Relaxed surfaces of Ga3SiCN3 (Pm)

Miller indices refer to the conventional cell with roughly a = 5.2 Å, b = 3.2 Å, c = 5.5 Å, beta = 90.3°. A slab's termination, or an adsorbate's site, needn't be the most stable one. Unless it was free, the lattice is the bulk crystal's, which may come from another functional.

A (011) slab (4 C, 12 Ga, 12 N and 4 Si atoms), relaxed in r2SCAN with the first 16 atoms held:
32
Lattice="5.1413 0 0 -0.0319 6.2982 0 0 0 23.0845" pbc="T T F"
Si -0.002 1.575 9.71
N 3.353 1.575 9.71
N 3.153 4.698 9.695
Ga 5.109 4.727 9.712
Ga 2.582 0.002 10.618
N 0.571 3.04 10.554
Ga 2.544 3.116 10.598
C 0.591 0.082 10.665
N 3.353 0.004 12.435
Si 5.14 0.004 12.435
N 3.153 3.128 12.42
Ga 5.109 3.156 12.437
N 0.571 1.469 13.279
Ga 2.544 1.545 13.323
Ga 2.55 4.729 13.343
C 0.559 4.81 13.39
N 3.168 6.273 6.934
N 3.389 3.147 7.049
Ga 4.998 0.01 7.17
Si 5.005 3.136 7.322
N 0.622 4.62 7.712
Ga 2.626 1.55 7.808
Ga 2.592 4.714 7.79
C 0.654 1.635 7.906
N 3.196 1.544 15.182
Si 0.015 4.725 15.24
N 3.354 4.735 15.197
Ga 0.001 1.58 15.32
Ga 2.397 6.253 15.826
Ga 2.436 3.16 15.91
N 0.581 6.194 15.969
C 0.585 3.239 16.06

A (001) slab (3 C, 9 Ga, 9 N and 3 Si atoms), relaxed in r2SCAN with the first 8 atoms held:
24
Lattice="3.1453 0 0 0 5.1413 0 0 0 28.619" pbc="T T F"
N 1.573 0.571 12.427
Ga 1.573 2.544 12.515
N 0 3.153 13.434
Ga 0 5.109 13.468
Ga 0 2.55 15.283
C 0 0.559 15.376
N 1.573 3.321 16.192
Si 1.573 5.108 16.192
N 1.573 0.605 7.04
Ga 1.573 2.396 7.279
Ga 0 0.017 7.908
N 0 3.211 7.944
Ga 0 2.572 9.833
C 0 0.586 9.93
Si 1.573 0.005 10.707
N 1.573 3.353 10.744
N 1.573 0.545 17.908
Ga 1.573 2.529 17.971
N 0 3.11 18.914
Ga 0 5.048 18.866
Ga 0 2.533 20.833
C 0 0.569 20.872
Si 1.573 4.937 21.336
N 1.573 3.307 21.566

A (311) slab (8 C, 24 Ga, 24 N and 8 Si atoms), relaxed in r2SCAN with the first 27 atoms held:
64
Lattice="6.2983 0 0 1.6122 9.6699 0 0 0 24.5891" pbc="T T F"
N 6.279 1.031 10.15
Ga 1.585 2.129 10.14
Ga 4.7 2.124 10.111
N 3.155 0.945 10.314
Ga 3.182 7.362 10.364
Si 6.328 7.353 10.375
N 1.492 7.757 11.316
C 4.833 7.847 11.379
N 4.708 3.339 11.599
Ga 3.129 4.432 11.56
Ga 6.313 4.437 11.589
Ga 0 0 11.812
N 1.584 3.253 11.762
Si 4.758 9.661 11.824
N 4.608 0.395 12.765
C 1.65 0.485 12.828
N 3.138 5.647 13.047
Ga 1.559 6.74 13.008
Ga 4.742 6.745 13.038
N 6.312 5.561 13.211
Si 1.575 2.299 13.273
Ga 4.727 2.308 13.261
N 3.037 2.703 14.214
C 6.377 2.793 14.277
N 1.567 7.955 14.496
Ga 6.286 9.048 14.457
Ga 3.172 9.053 14.487
N 4.739 6.082 7.173
N 5.361 0.94 7.286
Si 3.327 2.829 7.323
C 4.038 1.092 7.427
N 1.623 6.02 7.425
Ga 3.184 6.98 7.395
Ga 6.317 6.901 7.524
Ga 6.282 2.652 7.657
C 1.724 3.179 8.4
N 4.678 3.281 8.503
N 3.135 8.473 8.595
Ga 4.772 9.477 8.653
Ga 7.798 9.461 8.652
Si 1.617 5.025 8.872
Ga 4.759 5.106 8.903
N 6.309 8.275 8.882
N 3.056 5.458 9.852
C 6.427 5.541 9.915
N 4.735 7.889 14.632
Ga 3.159 4.621 14.709
Si 6.302 4.613 14.715
N 1.469 5.001 15.657
C 4.81 5.142 15.69
N 4.679 0.629 15.979
Ga 3.109 1.718 16.009
Ga 6.266 1.778 15.993
N 1.547 0.558 16.146
Ga 1.546 6.849 16.242
Si 4.754 6.939 16.189
N 6.175 7.341 17.073
C 3.255 7.368 17.137
Ga 1.516 3.786 17.222
Ga 4.72 3.894 17.205
Si 2.77 9.02 17.344
Ga 6.698 9.077 17.405
N 3.133 2.966 17.454
N 6.246 2.904 17.579

A (31-1) slab (8 C, 24 Ga, 24 N and 8 Si atoms), relaxed in r2SCAN with the first 29 atoms held:
64
Lattice="6.2983 0 0 -1.5602 9.6446 0 0 0 24.567" pbc="T T F"
N -0.002 5.553 10.024
C 3.221 1.18 10.074
N -0.12 1.276 10.129
Ga 1.57 2.306 10.072
Si 4.716 2.3 10.085
Ga -0.001 7.502 10.334
Ga 3.114 7.531 10.326
N 4.693 7.969 11.328
C 4.791 3.486 11.527
Si -0.011 4.605 11.538
Ga 3.141 4.612 11.524
N 1.568 7.859 11.476
N 1.451 3.582 11.581
Ga 3.13 0.163 11.787
Ga 6.245 0.192 11.778
N 1.525 0.63 12.78
N 4.699 0.52 12.929
C 0.064 5.791 12.98
N 3.021 5.887 13.034
Si 1.559 6.911 12.991
Ga 4.712 6.917 12.977
Ga 1.517 2.497 13.231
Ga 4.701 2.468 13.239
N 3.096 2.936 14.233
N -0.028 2.825 14.381
C 1.634 8.097 14.432
Ga -0.016 9.223 14.43
Si 3.13 9.216 14.443
N 4.592 8.193 14.487
N 5.376 0.983 6.988
N 3.854 0.951 7.143
C 4.828 6.293 7.172
N 1.467 6.358 7.293
Ga 3.158 7.132 7.368
Si 0.008 7.192 7.429
Ga -0.166 2.616 7.554
Ga 3.167 2.612 7.682
N 1.488 3.271 8.237
C 0.11 8.703 8.47
Ga 4.662 9.641 8.522
Si 3.274 0.009 8.59
N 4.689 3.328 8.593
N 3.06 8.559 8.718
Ga 1.517 5.187 8.819
Ga 4.723 5.251 8.849
N 3.091 5.634 9.839
Ga -0.048 4.794 14.702
Ga 3.102 4.827 14.708
N 4.671 5.285 15.697
N 1.527 5.152 15.834
C 4.777 0.781 15.882
N 1.451 0.873 15.925
Ga 3.126 1.884 15.906
Si -0.015 1.853 15.95
Ga 1.528 7.098 16.257
Ga 4.644 7.17 16.282
Si 1.528 3.912 17.048
Ga 4.714 4.005 17.139
N -0.078 7.599 17.156
N 3.026 3.242 17.329
N 3.097 7.482 17.287
C 0.04 3.035 17.36
Ga 0.345 9.344 17.55
Ga 2.775 9.286 17.47

A (021) slab (7 C, 21 Ga, 21 N and 7 Si atoms), relaxed in r2SCAN with the first 20 atoms held:
56
Lattice="5.1413 0 0 -0.0638 11.3574 0 0 0 24.2632" pbc="T T F"
Ga 2.582 0.873 10.504
C 0.591 0.962 10.53
Si -0.033 7.425 10.756
N 3.321 7.425 10.756
N 0.539 9.05 11.224
Ga 2.512 9.135 11.249
N 3.153 4.34 11.503
Ga 5.109 4.372 11.513
Ga 2.55 6.116 12.015
C 0.559 6.205 12.041
Si -0.002 1.311 12.267
N 3.353 1.311 12.267
N 0.571 2.936 12.735
Ga 2.544 3.021 12.76
N 3.121 9.583 13.014
Ga 5.077 9.615 13.024
Ga 2.582 0.002 13.526
C 0.591 0.091 13.552
Si -0.033 6.554 13.778
N 3.321 6.554 13.778
N 3.144 11.346 6.915
Ga 5.01 0.197 7.134
C 0.626 1.884 7.531
Ga 2.475 1.574 7.58
N 3.348 8.318 7.801
Si 4.963 8.393 8.088
N 0.567 9.922 8.117
Ga 2.534 10.016 8.09
N 3.168 5.2 8.47
Ga 4.98 5.254 8.67
Ga 2.578 6.935 8.882
C 0.604 7.05 9.006
Si 0.009 2.194 9.203
N 3.366 2.186 9.249
N 0.588 3.818 9.714
Ga 2.557 3.9 9.667
N 3.107 10.447 9.974
Ga 5.055 10.521 10.026
N 0.535 8.159 14.276
Ga 2.504 8.266 14.264
Ga -0.018 3.436 14.578
N 3.176 3.457 14.567
Ga 2.567 5.211 15.05
C 0.584 5.286 15.04
N 3.39 0.449 15.349
Si 0.052 0.446 15.362
Ga 2.43 2.064 15.578
N 0.608 2.061 15.737
N 3.154 8.71 16.109
Ga -0.041 8.822 16.18
Ga 2.405 10.459 16.407
Si 4.998 5.972 16.537
C 0.555 10.585 16.566
N 3.368 5.725 16.771
Ga 2.412 7.285 17.085
N 0.587 7.271 17.298

A (112) slab (6 C, 18 Ga, 18 N and 6 Si atoms), relaxed in r2SCAN with the first 18 atoms held:
48
Lattice="6.0271 0 0 -2.7716 7.6647 0 0 0 25.0501" pbc="T T F"
C 2.118 6.922 10.44
Ga -0.028 3.896 10.79
Ga -2.21 6.126 11.115
N -0.732 7.433 11.085
N -0.334 1.992 11.238
Si 0.792 6.778 11.748
Ga 1.35 1.331 12.033
N 2.69 2.705 11.95
C 0.477 5.038 12.35
Ga 4.358 2.012 12.7
Ga 2.175 4.242 13.025
N 3.654 5.549 12.995
N 4.052 0.108 13.148
Si -0.849 4.894 13.658
N 1.048 0.821 13.86
Ga 2.964 7.112 13.943
C 4.862 3.154 14.26
Ga 2.717 0.128 14.61
Ga 3.543 2.556 7.283
N -0.718 3.409 7.332
Ga -2.096 7.28 7.393
N 3.046 5.695 7.453
Si 0.71 2.837 8.019
N -0.176 6.547 8.073
Ga -1.325 4.994 8.189
C 0.572 1.123 8.6
Ga 1.591 5.859 8.676
N 3.704 1.685 9.197
Ga 2.322 0.362 9.264
N 1.315 3.905 9.293
Si 5.19 0.993 9.843
Ga 2.995 3.252 10.118
N 4.35 4.584 10.084
Ga 0.496 2.333 15.017
N 1.952 3.676 14.977
N -0.351 5.87 15.064
Si 3.537 3.074 15.558
N 2.74 6.562 15.774
Ga 1.327 5.291 15.893
C 3.309 1.326 16.127
Ga -1.68 5.766 16.546
Ga 4.911 0.386 16.824
N 0.444 1.493 16.854
N 3.891 4.005 16.981
Si 1.974 1.036 17.339
N 0.802 6.487 17.663
C -0.405 6.856 17.699
Ga 3.577 2.908 18.441

A (310) slab (7 C, 21 Ga, 21 N and 7 Si atoms), relaxed in r2SCAN with the first 20 atoms held:
56
Lattice="5.4567 0 0 0.03 10.7455 0 0 0 24.3014" pbc="T T F"
N 4.412 1.095 10.555
N 5.434 6.46 10.57
Ga 5.456 2.762 10.783
Ga 4.518 8.135 10.783
C 1.904 2.474 11.312
Si 2.724 4.136 11.549
N 2.735 7.753 11.485
Ga 1.83 9.505 11.555
N 4.412 3.857 12.06
N 5.434 9.222 12.075
Ga 4.488 0.151 12.288
Ga 5.456 5.524 12.288
C 1.904 5.236 12.817
N 2.735 10.515 12.989
Ga 1.8 1.521 13.06
Si 2.724 6.898 13.053
N 5.404 1.238 13.58
N 4.412 6.619 13.565
Ga 4.488 2.913 13.793
Ga 5.456 8.286 13.793
N 2.775 10.09 6.902
Ga 1.857 0.85 7.238
N 0.039 0.949 7.491
Si 2.667 6.248 7.516
N 4.348 6.277 7.589
Ga 4.591 2.407 7.991
Ga 5.391 7.8 7.958
C 1.851 7.675 8.263
N 2.747 2.28 8.419
Si 2.75 9.376 8.405
Ga 1.879 4.033 8.498
N 0.04 3.719 9.014
N 4.416 9.039 9.033
Ga 5.468 10.709 9.194
Ga 4.562 5.334 9.292
C 1.927 10.44 9.781
N 2.766 4.993 10.001
Si 2.71 1.359 10.054
Ga 1.827 6.73 10.129
C 1.892 8.01 14.269
N 2.697 2.568 14.534
Si 2.718 9.652 14.57
Ga 1.944 4.463 14.69
N 5.459 4.03 15.123
N 4.399 9.352 15.077
Ga 0.018 0.206 15.363
Ga 4.365 5.651 15.366
Si 2.898 1.382 15.813
C 1.907 10.716 15.812
Ga 1.724 7.182 16.115
N 4.417 1.389 16.523
N 5.401 6.756 16.585
Ga 4.036 8.041 16.633
Ga 5.328 2.958 16.663
C 1.49 3.202 17.74
N 2.613 3.372 17.978

A (11-3) slab (14 C, 42 Ga, 42 N and 14 Si atoms), relaxed in r2SCAN with the first 40 atoms held:
112
Lattice="9.7699 0 0 -1.3273 11.9809 0 0 0 24.4936" pbc="T T F"
Ga 0.695 5.549 10.646
Ga 0.031 11.539 10.646
Ga 5.878 2.569 10.673
Ga 5.214 8.559 10.673
N 7.722 3.076 10.844
N 7.058 9.067 10.844
N 2.618 5.926 10.874
N 1.955 11.916 10.874
Ga 8.764 1.513 11.39
Si 3.553 4.496 11.398
Ga 8.1 7.503 11.39
Si 2.889 10.487 11.398
C 2.394 3.034 11.493
C 1.73 9.024 11.493
N 7.485 0.028 11.675
N 6.821 6.018 11.675
Ga 3.383 1.434 12.154
Ga 7.903 4.444 12.18
Ga 2.72 7.425 12.154
Ga 7.239 10.435 12.18
N 5.307 1.811 12.381
N -0.023 4.952 12.352
N 4.643 7.802 12.381
N -0.686 10.943 12.352
Si 6.241 0.381 12.905
Ga 1.019 3.389 12.898
Si 5.578 6.372 12.905
Ga 0.355 9.379 12.898
C 4.419 4.909 13.001
C 3.755 10.9 13.001
N 9.51 1.904 13.182
N 8.847 7.894 13.182
Ga 0.822 0.33 13.688
Ga 5.409 3.31 13.661
Ga 0.158 6.32 13.688
Ga 4.745 9.3 13.661
N 2.666 0.837 13.86
N 7.332 3.687 13.889
N 2.002 6.828 13.86
N 6.669 9.677 13.889
N 0.454 0.11 7.062
C 5.745 3.828 7.434
Ga 5.963 7.1 7.581
C 6.104 5.01 7.75
N 8.976 5.312 7.707
Ga 0.458 11.073 7.724
Ga 1.057 4.943 7.841
N 2.839 5.324 7.758
N 2.309 11.287 7.784
Ga 6.566 2.101 7.884
N 8.374 2.129 7.906
N 7.641 7.956 7.971
Si 9.307 0.72 8.371
Ga 3.816 3.834 8.37
Si 8.706 6.784 8.453
Ga 3.013 9.804 8.568
N 2.82 2.282 8.695
N 2.071 8.223 8.688
C 6.916 11.26 8.752
Ga 3.815 0.727 9.039
Ga 8.65 3.637 8.994
Ga 7.777 9.574 9.047
Ga 3.113 6.694 9.052
N 5.673 1.209 9.291
N 4.966 7.185 9.346
N -0.072 9.998 9.344
N 0.678 3.984 9.484
Ga 5.362 11.612 9.813
Si 1.603 2.56 9.889
Si 0.871 8.614 9.871
C 0.403 1.158 10.01
Ga 5.899 5.634 9.958
C -0.263 7.139 10.046
N 4.767 4.122 10.202
N 4.121 10.123 10.16
Ga 3.042 5.284 14.325
Si 8.281 2.231 14.405
Si 7.58 8.242 14.38
Ga 2.346 11.257 14.376
C 7.084 0.8 14.523
C 6.423 6.772 14.521
N 1.761 3.81 14.69
N 1.071 9.775 14.77
Ga 2.862 2.247 15.195
Ga 7.387 5.171 15.237
Ga 2.151 8.22 15.241
Ga 6.739 11.2 15.222
N -1.158 11.541 15.295
N 4.687 2.751 15.361
N -0.457 5.512 15.44
N 3.966 8.724 15.422
Si 0.5 4.081 15.879
Ga 5.804 1.248 16.04
C 8.43 8.66 16.031
Si -0.222 10.205 15.991
C 9.216 2.567 16.138
Ga 5.12 7.228 16.067
N 3.785 5.653 16.282
N 3.129 11.732 16.283
Ga 4.999 4.199 16.508
Ga -0.273 7.151 16.477
Ga 4.289 10.248 16.507
Ga 0.586 0.897 16.765
N 1.552 7.232 16.841
N 2.411 1.696 16.919
N 6.751 4.504 16.931
N 6.048 10.514 16.901
Si 2.189 5.694 16.97
Si 2.952 0.109 17.132
Ga 7.45 2.74 17.123
Ga 6.729 8.778 17.114
C 0.279 11.059 17.502

A (212) slab (7 C, 21 Ga, 21 N and 7 Si atoms), relaxed in r2SCAN with the first 21 atoms held:
56
Lattice="7.5191 0 0 3.5373 7.3138 0 0 0 24.9251" pbc="T T F"
Ga 6.615 4.919 10.451
N 6.745 2.962 10.668
C 4.515 1.015 10.868
Ga 3.537 4.609 10.974
Ga 8.592 2.637 11.216
N 1.322 0.736 11.338
N 9.886 6.104 11.537
Si 5.515 2.3 11.784
Ga 3.078 0.31 12.056
N 6.745 5.667 12.273
C 4.515 3.72 12.472
Ga 0 0 12.579
Ga 8.592 5.342 12.821
N 8.841 3.441 12.943
N 6.349 1.495 13.142
Si 5.515 5.006 13.388
Ga 3.078 3.016 13.661
N 3.207 1.058 13.878
C 4.515 6.426 14.077
Ga 7.519 2.706 14.183
Ga 5.055 0.734 14.425
Ga 10.111 6.886 7.228
Si 1.074 1.313 7.25
N 2.763 5.004 7.544
Ga 7.567 6.851 7.687
C 8.11 2.906 7.752
N 4.815 2.586 8.143
Ga 4.355 4.34 8.14
N 2.385 0.579 8.219
Si 9.058 4.25 8.533
Ga 6.541 2.268 8.775
N 6.746 0.303 9.153
Ga 3.507 1.901 9.327
C 8.044 5.647 9.292
Ga 4.608 7.194 9.597
N 4.87 5.322 9.751
N 2.367 3.408 9.967
Si 9.054 6.917 10.185
N 8.838 6.138 14.613
N 6.34 4.172 14.794
Si 1.959 0.403 14.958
Ga 3.081 5.703 15.297
N 3.186 3.75 15.488
Ga 7.39 5.512 15.644
C 0.987 1.835 15.685
Ga 5.027 3.484 16.23
N 5.36 1.529 16.261
N 6.315 6.9 16.354
Si 2.149 2.919 16.648
Ga 7.126 0.912 16.692
N 3.244 6.449 17.129
Ga 3.808 0.939 17.237
Ga 4.93 5.695 17.334
C 8.569 4.27 17.404
N 7.843 5.066 17.848
N 2.972 2.336 17.966

A (11-3) slab (7 C, 21 Ga, 21 N and 7 Si atoms), relaxed in r2SCAN with the first 20 atoms held:
56
Lattice="6.0271 0 0 1.0758 9.7105 0 0 0 24.312" pbc="T T F"
Ga 1.377 1.686 10.491
Ga 4.947 6.573 10.464
N 1.075 3.575 10.663
N 4.784 8.527 10.692
Ga 2.744 4.438 11.209
Si 6.308 9.298 11.216
C 1.607 7.985 11.311
N 4.079 3.004 11.493
Ga 5.763 3.905 11.999
Ga 3.306 8.793 11.972
N 2.067 1.036 12.2
N 5.461 5.795 12.17
Si 3.591 1.807 12.724
Ga 1.103 6.658 12.717
C 4.917 0.494 12.819
N 2.438 5.223 13.001
Ga 0.588 1.301 13.48
Ga 4.121 6.125 13.506
N 0.425 3.255 13.707
N 3.82 8.014 13.678
N 4.332 5.772 6.941
Ga 5.509 6.988 7.582
N 5.456 8.842 7.605
Ga 3.051 2.582 7.673
N 2.05 4.145 7.696
Si 3.505 4.964 8.202
C 4.743 3.537 8.366
Ga 7.012 9.367 8.392
N 2.445 8.264 8.527
Ga 0.537 4.285 8.807
Ga 4.072 9.161 8.887
N 2.74 1.34 9.132
N 6.44 6.277 9.161
Si 1.933 7.067 9.693
Ga 4.426 2.175 9.795
C 3.244 5.793 9.854
N 5.745 0.781 9.983
Si 1.981 4.024 14.221
Ga 5.475 8.845 14.182
C 3.277 2.679 14.332
N 6.787 7.414 14.545
Ga 4.959 3.483 15.042
Ga 2.406 8.339 15.001
N 4.858 5.403 15.131
N 1.045 0.499 15.199
Si 6.346 6.159 15.777
Ga 2.662 1.468 15.866
C 1.763 4.949 15.901
N 5.11 9.679 16.114
Ga 5.637 0.984 16.326
Ga 3.486 5.878 16.53
N 5.56 2.76 16.735
N 3.008 7.783 16.697
Ga 1.348 3.264 16.926
Si 4.604 8.231 16.931
C 5.456 6.728 17.28

A (021) slab (7 C, 21 Ga, 21 N and 7 Si atoms), relaxed in r2SCAN with the first 20 atoms held:
56
Lattice="5.1413 0 0 -0.0638 11.3574 0 0 0 24.2917" pbc="T T F"
N 0.539 9.921 10.461
Ga 2.512 10.006 10.485
N 3.153 5.211 10.74
Ga 5.109 5.243 10.749
Ga 2.55 6.987 11.252
C 0.559 7.076 11.277
Si -0.002 2.182 11.503
N 3.353 2.182 11.503
N 0.571 3.807 11.972
Ga 2.544 3.892 11.996
N 3.121 10.454 12.251
Ga 5.077 10.486 12.26
Ga 2.582 0.873 12.763
C 0.591 0.962 12.788
Si -0.033 7.425 13.014
N 3.321 7.425 13.015
N 0.539 9.05 13.483
Ga 2.512 9.135 13.507
N 3.153 4.34 13.762
Ga 5.109 4.372 13.771
N 3.364 9.202 6.984
Si 4.987 9.279 7.327
N 0.582 10.783 7.431
Ga 2.416 10.673 7.594
N 3.161 6.066 7.657
Ga 4.959 6.167 7.908
Ga 2.576 7.788 8.125
C 0.602 7.918 8.236
N 3.378 3.068 8.532
Si 5.003 3.119 8.804
N 0.612 4.663 8.833
Ga 2.583 4.77 8.886
Ga 5.139 0.019 9.224
N 3.131 11.355 9.188
C 0.633 1.811 9.742
Ga 2.607 1.773 9.729
N 3.32 8.307 9.949
Si 5.094 8.301 10.046
Ga 2.538 6.09 14.286
C 0.55 6.201 14.257
N 3.366 1.3 14.503
Si 0.01 1.298 14.582
N 0.582 2.927 14.97
Ga 2.546 2.991 15.094
N 3.153 9.583 15.313
Ga -0.041 9.646 15.448
Ga 2.401 11.334 15.611
C 0.607 0.09 15.754
Si 0.011 6.565 16.101
N 3.353 6.559 16.075
Ga 2.401 8.169 16.32
N 0.583 8.164 16.46
Ga 5.022 3.687 16.694
N 3.208 3.42 16.793
Ga 2.459 5.092 17.138
C 0.616 5.331 17.272

A (21-2) slab (7 C, 21 Ga, 21 N and 7 Si atoms), relaxed in r2SCAN with the first 20 atoms held:
56
Lattice="7.4754 0 0 -3.5141 7.3249 0 0 0 24.7735" pbc="T T F"
Ga -0.001 5.402 10.496
N -0.348 3.461 10.679
N 2.152 1.498 10.901
Ga 3.09 5.072 11.049
Si 5.502 3.083 11.313
C 5.31 1.226 11.358
N 4.28 6.453 11.804
Ga 1.065 2.754 11.865
Ga 3.513 0.778 12.107
N -0.348 6.163 12.291
N 2.152 4.199 12.512
Ga 6.604 0.448 12.661
Si -1.974 5.785 12.924
C 5.31 3.927 12.969
N 0.319 1.829 13.416
Ga 1.065 5.455 13.476
Ga 3.513 3.479 13.719
N 3.166 1.539 13.902
N 2.152 6.9 14.124
Ga -0.871 3.149 14.272
Ga 2.795 6.835 6.541
N 1.108 5.901 6.891
Ga 5.605 1.736 7.156
N 3.624 5.352 7.377
N -1.319 3.394 7.619
Si 2.069 5.02 8.034
Ga -0.059 6.769 7.997
Ga 5.048 4.673 8.414
C 1.774 3.298 8.49
N 4.311 1.066 8.569
Ga -0.039 2.72 8.865
N -0.372 0.817 9.097
N -1.351 6.121 9.203
Ga 3.181 2.371 9.462
Si 5.561 0.401 9.721
C 1.788 5.84 9.769
Ga 1.047 0.07 10.155
N 4.318 3.793 10.186
Si 1.558 1.138 14.515
C -2.176 6.623 14.595
Ga 4.573 0.802 15.087
N 0.3 4.547 15.051
Ga 3.501 6.184 15.342
N 3.154 4.265 15.52
N 5.687 2.267 15.753
Si 1.55 3.831 16.026
Ga -1.048 5.748 16.015
C 1.417 1.998 16.201
Ga -0.366 1.428 16.741
N 0.224 7.188 16.683
Ga 4.782 3.751 16.779
N 3.075 6.992 17.085
Ga 3.091 1.703 17.358
Si 1.544 6.635 17.724
C 1.187 4.623 17.834
N 0.625 3.857 18.561
